Relaxed crystal structures

BaAg2SiTe4 (I-42m), relaxed in r2SCAN:
{"group": "I-42m", "cell": {"a": 7.587, "c": 8.991}, "sites": [["Ag", "4d", 0, 0.5, 0.25], ["Ba", "2a", 0, 0, 0], ["Si", "2b", 0, 0, 0.5], ["Te", "8i", 0.1931, 0.1931, 0.3415]]}

AgCuHgSiTe4 (I-4), relaxed in r2SCAN:
{"group": "I-4", "cell": {"a": 6.276, "c": 12.064}, "sites": [["Hg", "2a", 0, 0, 0], ["Ag", "2c", 0, 0.5, 0.25], ["Cu", "2d", 0, 0.5, 0.75], ["Si", "2b", 0, 0, 0.5], ["Te", "8g", 0.2407, 0.2138, 0.371]]}

Ag4CdSi2Te7 (C2), relaxed in r2SCAN:
{"group": "C2", "cell": {"a": 13.904, "b": 6.416, "c": 9.845, "beta": 98.84}, "sites": [["Cd", "2a", 0, 0, 0], ["Ag", "4c", 0.2074, 0.4879, 0.1401], ["Si", "4c", 0.4264, 0.008, 0.2877], ["Ag", "4c", 0.6405, 0.4843, 0.4489], ["Te", "4c", 0.3576, 0.7604, 0.096], ["Te", "4c", 0.5638, 0.2302, 0.2279], ["Te", "4c", 0.785, 0.7126, 0.3455], ["Te", "2b", 0, 0.2783, 0.5]]}

Ag2HgSiTe4 (Pmn21), relaxed in r2SCAN:
{"group": "Pmn2_1", "cell": {"a": 8.811, "b": 7.753, "c": 7.394}, "sites": [["Ag", "4b", 0.2545, 0.3211, 0], ["Hg", "2a", 0, 0.856, 0.982], ["Si", "2a", 0, 0.1715, 0.4837], ["Te", "2a", 0, 0.1878, 0.8266], ["Te", "2a", 0, 0.8653, 0.3703], ["Te", "4b", 0.2318, 0.3359, 0.3725]]}
